Relaxed structures: P63/mmc WS2(0001) on Cm ScAl3N4(010) [wurtzite (11-20)]

13 cells of WS2(0001) on 2 of ScAl3N4(010), with [2-750] along [001]; the film is strained by +2.2% and −2.1% in the plane and +0.5% along its normal. The learned potential PET-MAD placed the film on the substrate, for up to three pairs of terminations. DFT then relaxed up to 6 Å on each side of the interface, with the rest of the substrate held and the rest of the film rigid, and the same atoms of each slab alone.

The interface (72 Al, 96 N, 104 S, 24 Sc and 52 W atoms), relaxed in r2SCAN+rVV10:
348
Lattice="-11.1839 0 0 -5.5923 -10.1111 0 0 0 56" pbc="T T F"
Sc -8.468 -5.122 6.833
Sc -2.876 -5.122 6.833
N -6.631 -0.705 6.914
N -1.039 -0.705 6.914
N -12.135 -5.64 7.117
N -6.543 -5.64 7.117
N -13.919 -8.177 7.199
N -8.327 -8.177 7.199
N -8.405 -3.184 7.194
N -2.813 -3.184 7.194
Al -13.763 -9.981 7.284
Al -8.171 -9.981 7.284
Al -12.369 -2.451 7.318
Al -6.777 -2.451 7.318
Al -12.293 -7.402 7.411
Al -6.701 -7.402 7.411
N -9.457 -5.697 8.528
N -3.865 -5.697 8.528
Sc -11.158 -0.051 8.509
Sc -5.566 -0.051 8.509
Al -11.202 -5.015 8.607
Al -5.61 -5.015 8.607
Al -9.316 -2.51 8.65
Al -3.724 -2.51 8.65
N -9.179 -0.597 8.647
N -3.587 -0.597 8.647
N -11.178 -8.078 8.705
N -5.586 -8.078 8.705
Al -14.947 -7.564 8.654
Al -9.355 -7.564 8.654
N -11.183 -3.051 8.662
N -5.591 -3.051 8.662
Sc -8.412 -5.071 10.186
Sc -2.82 -5.071 10.186
N -6.603 -0.631 10.186
N -1.012 -0.631 10.186
Al -13.936 -10.076 10.254
Al -8.344 -10.076 10.254
N -13.956 -8.103 10.258
N -8.364 -8.103 10.258
Al -12.09 -7.496 10.295
Al -6.498 -7.496 10.295
N -12.001 -5.588 10.251
N -6.409 -5.588 10.251
N -8.4 -2.994 10.273
N -2.808 -2.994 10.273
Al -12.14 -2.508 10.279
Al -6.548 -2.508 10.279
N -11.182 -8.033 11.84
N -5.59 -8.033 11.84
Al -14.914 -7.567 11.84
Al -9.322 -7.567 11.84
N -9.426 -5.697 11.84
N -3.834 -5.697 11.84
Al -11.147 -5.003 11.84
Al -5.555 -5.003 11.84
N -11.145 -3.044 11.84
N -5.553 -3.044 11.84
Al -9.278 -2.43 11.84
Al -3.686 -2.43 11.84
N -9.187 -0.528 11.84
N -3.595 -0.528 11.84
Sc -11.183 -0.002 11.84
Sc -5.591 -0.002 11.84
Al -13.943 -10.059 13.44
Al -8.351 -10.059 13.44
N -13.941 -8.099 13.44
N -8.349 -8.099 13.44
Al -12.074 -7.486 13.44
Al -6.482 -7.486 13.44
N -11.983 -5.584 13.44
N -6.391 -5.584 13.44
Sc -13.979 -5.057 13.44
Sc -8.387 -5.057 13.44
N -8.386 -2.977 13.44
N -2.794 -2.977 13.44
Al -12.117 -2.511 13.44
Al -6.525 -2.511 13.44
N -6.63 -0.641 13.44
N -1.038 -0.641 13.44
N -11.182 -8.033 15.041
N -5.59 -8.033 15.041
Al -14.914 -7.567 15.041
Al -9.322 -7.567 15.041
N -9.426 -5.697 15.041
N -3.834 -5.697 15.041
Al -11.147 -5.003 15.041
Al -5.555 -5.003 15.041
N -11.145 -3.044 15.041
N -5.553 -3.044 15.041
Al -9.278 -2.43 15.041
Al -3.686 -2.43 15.041
N -9.187 -0.528 15.041
N -3.595 -0.528 15.041
Sc -11.183 -0.002 15.041
Sc -5.591 -0.002 15.041
Al -13.943 -10.059 16.642
Al -8.351 -10.059 16.642
N -13.941 -8.099 16.642
N -8.349 -8.099 16.642
Al -12.074 -7.486 16.642
Al -6.482 -7.486 16.642
N -11.983 -5.584 16.642
N -6.391 -5.584 16.642
Sc -13.979 -5.057 16.642
Sc -8.387 -5.057 16.642
N -8.386 -2.977 16.642
N -2.794 -2.977 16.642
Al -12.117 -2.511 16.642
Al -6.525 -2.511 16.642
N -6.63 -0.641 16.642
N -1.038 -0.641 16.642
N -11.182 -8.033 18.243
N -5.59 -8.033 18.243
Al -14.914 -7.567 18.243
Al -9.322 -7.567 18.243
N -9.426 -5.697 18.243
N -3.834 -5.697 18.243
Al -11.147 -5.003 18.243
Al -5.555 -5.003 18.243
N -11.145 -3.044 18.243
N -5.553 -3.044 18.243
Al -9.278 -2.43 18.243
Al -3.686 -2.43 18.243
N -9.187 -0.528 18.243
N -3.595 -0.528 18.243
Sc -11.183 -0.002 18.243
Sc -5.591 -0.002 18.243
Al -13.94 -10.058 19.843
Al -8.349 -10.061 19.845
N -13.95 -8.092 19.834
N -8.359 -8.093 19.833
Al -12.082 -7.502 19.828
Al -6.49 -7.503 19.826
N -11.989 -5.593 19.84
N -6.398 -5.595 19.837
N -8.378 -3.001 19.811
N -2.786 -3.003 19.81
Al -12.122 -2.498 19.828
Al -6.529 -2.497 19.828
Sc -13.985 -5.081 19.872
Sc -8.392 -5.079 19.87
N -6.609 -0.621 19.882
N -1.018 -0.622 19.881
N -11.206 -8.065 21.401
N -5.613 -8.07 21.395
Al -14.952 -7.575 21.403
Al -9.361 -7.572 21.396
Al -11.156 -5.011 21.431
Al -5.563 -5.016 21.428
N -11.165 -3.041 21.413
N -5.572 -3.046 21.409
Al -3.699 -2.455 21.366
Al -9.293 -2.447 21.366
N -3.606 -0.553 21.414
N -9.195 -0.547 21.414
N -9.421 -5.692 21.508
N -3.829 -5.697 21.509
Sc -11.198 -0.033 21.556
Sc -5.605 -0.033 21.558
N -13.982 -8.122 23.008
N -8.399 -8.126 23.001
Al -12.125 -7.571 23.015
Al -6.539 -7.579 23.005
N -11.998 -5.66 23.036
N -6.413 -5.677 23.016
N -2.797 -3.058 22.959
N -8.396 -3.036 22.962
Al -12.169 -2.51 23.028
Al -6.573 -2.522 23.025
Al -13.996 -10.077 23.06
Al -8.419 -10.084 23.066
Sc -13.974 -5.132 23.183
Sc -8.375 -5.104 23.171
N -6.682 -0.666 23.188
N -1.098 -0.654 23.184
Al -3.933 -2.376 24.237
Al -9.514 -2.333 24.248
Al -9.58 -7.52 24.33
Al -15.167 -7.572 24.371
Al -5.419 -4.995 24.414
Al -11.002 -4.923 24.412
N -5.539 -3.193 24.443
N -11.2 -8.257 24.453
N -5.633 -8.25 24.453
N -11.129 -3.125 24.464
N -9.39 -0.565 24.509
N -3.808 -0.614 24.502
N -9.458 -5.768 24.757
N -3.861 -5.817 24.777
Sc -5.705 -0.066 24.902
Sc -0.128 -0.059 24.9
S -9.947 -9.792 27.528
S -6.94 -9.052 27.478
S -15.079 -8.24 27.474
S -12.078 -7.458 27.512
S -9.082 -6.724 27.508
S -6.063 -5.914 27.464
S -3.034 -5.127 27.512
S -11.241 -4.389 27.503
S -8.22 -3.598 27.456
S -5.187 -2.797 27.516
S -2.199 -2.042 27.494
S -10.395 -1.268 27.486
S -7.333 -0.464 27.474
W -16.376 -9.557 29.036
W -7.343 -7.229 29.044
W -4.33 -6.436 29.037
W -9.493 -4.904 29.043
W -6.486 -4.11 29.038
W -8.637 -1.784 29.018
W -13.363 -8.773 29.054
W -10.361 -7.997 29.091
W -12.511 -5.673 29.091
W -3.471 -3.339 29.082
W -11.654 -2.57 29.06
W -5.625 -1.006 29.079
W -2.616 -0.237 29.064
S -9.932 -9.814 30.641
S -6.915 -9.032 30.606
S -15.104 -8.249 30.601
S -12.097 -7.483 30.648
S -9.057 -6.692 30.628
S -6.065 -5.916 30.597
S -3.066 -5.149 30.642
S -11.21 -4.366 30.627
S -8.218 -3.579 30.592
S -5.216 -2.819 30.633
S -2.186 -2.032 30.634
S -10.357 -1.252 30.597
S -7.375 -0.483 30.607
S -16.36 -9.582 33.737
S -13.349 -8.804 33.737
S -10.338 -8.026 33.737
S -7.327 -7.248 33.737
S -4.316 -6.47 33.737
S -12.489 -5.693 33.737
S -9.478 -4.915 33.737
S -6.467 -4.137 33.737
S -3.456 -3.359 33.737
S -11.628 -2.582 33.737
S -8.617 -1.804 33.737
S -5.606 -1.026 33.737
S -2.595 -0.248 33.737
W -9.917 -9.832 35.3
W -6.906 -9.055 35.3
W -15.078 -8.277 35.3
W -12.067 -7.499 35.3
W -9.056 -6.721 35.3
W -6.045 -5.943 35.3
W -3.034 -5.166 35.3
W -11.207 -4.388 35.3
W -8.196 -3.61 35.3
W -5.185 -2.832 35.3
W -2.174 -2.055 35.3
W -10.347 -1.277 35.3
W -7.335 -0.499 35.3
S -16.36 -9.581 36.864
S -13.349 -8.803 36.864
S -10.338 -8.025 36.864
S -7.327 -7.247 36.864
S -4.316 -6.47 36.864
S -12.489 -5.692 36.864
S -9.478 -4.914 36.864
S -6.467 -4.136 36.864
S -3.456 -3.358 36.864
S -11.628 -2.581 36.864
S -8.617 -1.803 36.864
S -5.606 -1.025 36.864
S -2.595 -0.247 36.864
S -9.913 -9.832 39.977
S -6.902 -9.054 39.977
S -15.075 -8.276 39.977
S -12.063 -7.499 39.977
S -9.052 -6.721 39.977
S -6.041 -5.943 39.977
S -3.03 -5.165 39.977
S -11.203 -4.387 39.977
S -8.192 -3.61 39.977
S -5.181 -2.832 39.977
S -2.17 -2.054 39.977
S -10.343 -1.276 39.977
S -7.332 -0.499 39.977
W -16.356 -9.581 41.538
W -13.345 -8.803 41.538
W -10.334 -8.025 41.538
W -7.323 -7.248 41.538
W -4.312 -6.47 41.538
W -12.485 -5.692 41.538
W -9.473 -4.914 41.538
W -6.462 -4.136 41.538
W -3.451 -3.359 41.538
W -11.624 -2.581 41.538
W -8.613 -1.803 41.538
W -5.602 -1.025 41.538
W -2.591 -0.248 41.538
S -9.913 -9.832 43.099
S -6.902 -9.054 43.099
S -15.075 -8.276 43.099
S -12.064 -7.498 43.099
S -9.053 -6.721 43.099
S -6.041 -5.943 43.099
S -3.03 -5.165 43.099
S -11.203 -4.387 43.099
S -8.192 -3.61 43.099
S -5.181 -2.832 43.099
S -2.17 -2.054 43.099
S -10.343 -1.276 43.099
S -7.332 -0.498 43.099
S -16.354 -9.577 46.154
S -13.343 -8.799 46.154
S -10.331 -8.021 46.154
S -7.32 -7.243 46.154
S -4.309 -6.465 46.154
S -12.482 -5.688 46.154
S -9.471 -4.91 46.154
S -6.46 -4.132 46.154
S -3.449 -3.354 46.154
S -11.622 -2.577 46.154
S -8.611 -1.799 46.154
S -5.599 -1.021 46.154
S -2.588 -0.243 46.154
W -9.91 -9.826 47.716
W -6.899 -9.048 47.716
W -15.072 -8.271 47.716
W -12.061 -7.493 47.716
W -9.05 -6.715 47.716
W -6.039 -5.937 47.716
W -3.027 -5.159 47.716
W -11.2 -4.382 47.716
W -8.189 -3.604 47.716
W -5.178 -2.826 47.716
W -2.167 -2.048 47.716
W -10.34 -1.271 47.716
W -7.329 -0.493 47.716
S -16.357 -9.574 49.278
S -13.346 -8.796 49.278
S -10.335 -8.018 49.278
S -7.323 -7.24 49.278
S -4.312 -6.463 49.278
S -12.485 -5.685 49.278
S -9.474 -4.907 49.278
S -6.463 -4.129 49.278
S -3.452 -3.352 49.278
S -11.625 -2.574 49.278
S -8.614 -1.796 49.278
S -5.603 -1.018 49.278
S -2.591 -0.24 49.278

The strained slab of P63/mmc WS2(0001) alone (104 S and 52 W atoms), relaxed in r2SCAN+rVV10:
156
Lattice="-11.1839 0 0 -5.5923 -10.1111 0 0 0 35.84" pbc="T T F"
S -9.924 -9.827 7.061
S -6.913 -9.05 7.061
S -15.085 -8.272 7.061
S -12.075 -7.494 7.061
S -9.064 -6.716 7.061
S -6.053 -5.938 7.061
S -3.042 -5.161 7.061
S -11.215 -4.383 7.061
S -8.204 -3.605 7.061
S -5.192 -2.827 7.061
S -2.181 -2.05 7.061
S -10.354 -1.272 7.061
S -7.343 -0.494 7.061
W -16.371 -9.575 8.623
W -13.36 -8.797 8.624
W -10.349 -8.019 8.623
W -7.338 -7.241 8.623
W -4.327 -6.464 8.624
W -12.5 -5.686 8.623
W -9.489 -4.908 8.623
W -6.478 -4.13 8.624
W -3.466 -3.352 8.623
W -11.639 -2.575 8.623
W -8.628 -1.797 8.623
W -5.617 -1.019 8.623
W -2.606 -0.241 8.624
S -9.928 -9.825 10.185
S -6.917 -9.047 10.185
S -15.09 -8.269 10.185
S -12.078 -7.491 10.185
S -9.068 -6.714 10.185
S -6.057 -5.936 10.185
S -3.046 -5.158 10.185
S -11.219 -4.38 10.185
S -8.208 -3.602 10.185
S -5.196 -2.825 10.185
S -2.185 -2.047 10.185
S -10.358 -1.269 10.185
S -7.347 -0.491 10.185
S -16.372 -9.568 13.238
S -13.36 -8.79 13.238
S -10.349 -8.012 13.238
S -7.338 -7.234 13.238
S -4.327 -6.457 13.238
S -12.5 -5.679 13.238
S -9.489 -4.901 13.238
S -6.478 -4.123 13.238
S -3.467 -3.345 13.238
S -11.64 -2.568 13.238
S -8.629 -1.79 13.238
S -5.617 -1.012 13.238
S -2.606 -0.234 13.238
W -9.928 -9.818 14.8
W -6.917 -9.041 14.8
W -15.09 -8.263 14.8
W -12.079 -7.485 14.8
W -9.068 -6.707 14.8
W -6.056 -5.93 14.8
W -3.045 -5.152 14.8
W -11.218 -4.374 14.8
W -8.207 -3.596 14.8
W -5.196 -2.818 14.8
W -2.185 -2.041 14.8
W -10.358 -1.263 14.8
W -7.347 -0.485 14.8
S -16.372 -9.567 16.364
S -13.36 -8.789 16.364
S -10.349 -8.011 16.364
S -7.338 -7.233 16.364
S -4.327 -6.456 16.364
S -12.5 -5.678 16.364
S -9.489 -4.9 16.364
S -6.478 -4.122 16.364
S -3.467 -3.345 16.364
S -11.64 -2.567 16.364
S -8.629 -1.789 16.364
S -5.617 -1.011 16.364
S -2.606 -0.233 16.364
S -9.924 -9.818 19.477
S -6.913 -9.04 19.477
S -15.086 -8.262 19.477
S -12.075 -7.485 19.477
S -9.064 -6.707 19.477
S -6.053 -5.929 19.477
S -3.041 -5.151 19.477
S -11.214 -4.373 19.477
S -8.203 -3.596 19.477
S -5.192 -2.818 19.477
S -2.181 -2.04 19.477
S -10.354 -1.262 19.477
S -7.343 -0.485 19.477
W -16.367 -9.567 21.038
W -13.356 -8.789 21.038
W -10.345 -8.011 21.038
W -7.334 -7.234 21.038
W -4.323 -6.456 21.038
W -12.496 -5.678 21.038
W -9.485 -4.9 21.038
W -6.474 -4.123 21.038
W -3.462 -3.345 21.038
W -11.635 -2.567 21.038
W -8.624 -1.789 21.038
W -5.613 -1.012 21.038
W -2.602 -0.234 21.038
S -9.924 -9.818 22.599
S -6.913 -9.04 22.599
S -15.086 -8.262 22.599
S -12.075 -7.484 22.599
S -9.064 -6.707 22.599
S -6.053 -5.929 22.599
S -3.042 -5.151 22.599
S -11.214 -4.373 22.599
S -8.203 -3.596 22.599
S -5.192 -2.818 22.599
S -2.181 -2.04 22.599
S -10.354 -1.262 22.599
S -7.343 -0.484 22.599
S -16.365 -9.563 25.654
S -13.354 -8.785 25.654
S -10.343 -8.007 25.654
S -7.332 -7.229 25.654
S -4.32 -6.452 25.654
S -12.493 -5.674 25.654
S -9.482 -4.896 25.654
S -6.471 -4.118 25.654
S -3.46 -3.341 25.654
S -11.633 -2.563 25.654
S -8.622 -1.785 25.654
S -5.611 -1.007 25.654
S -2.6 -0.229 25.654
W -9.921 -9.812 27.216
W -6.91 -9.034 27.216
W -15.083 -8.257 27.216
W -12.072 -7.479 27.216
W -9.061 -6.701 27.216
W -6.05 -5.923 27.216
W -3.039 -5.146 27.216
W -11.212 -4.368 27.216
W -8.2 -3.59 27.216
W -5.189 -2.812 27.216
W -2.178 -2.034 27.216
W -10.351 -1.257 27.216
W -7.34 -0.479 27.216
S -16.368 -9.56 28.779
S -13.357 -8.782 28.779
S -10.346 -8.004 28.779
S -7.335 -7.227 28.779
S -4.324 -6.449 28.779
S -12.496 -5.671 28.779
S -9.485 -4.893 28.779
S -6.474 -4.115 28.779
S -3.463 -3.338 28.779
S -11.636 -2.56 28.779
S -8.625 -1.782 28.779
S -5.614 -1.004 28.779
S -2.603 -0.227 28.779
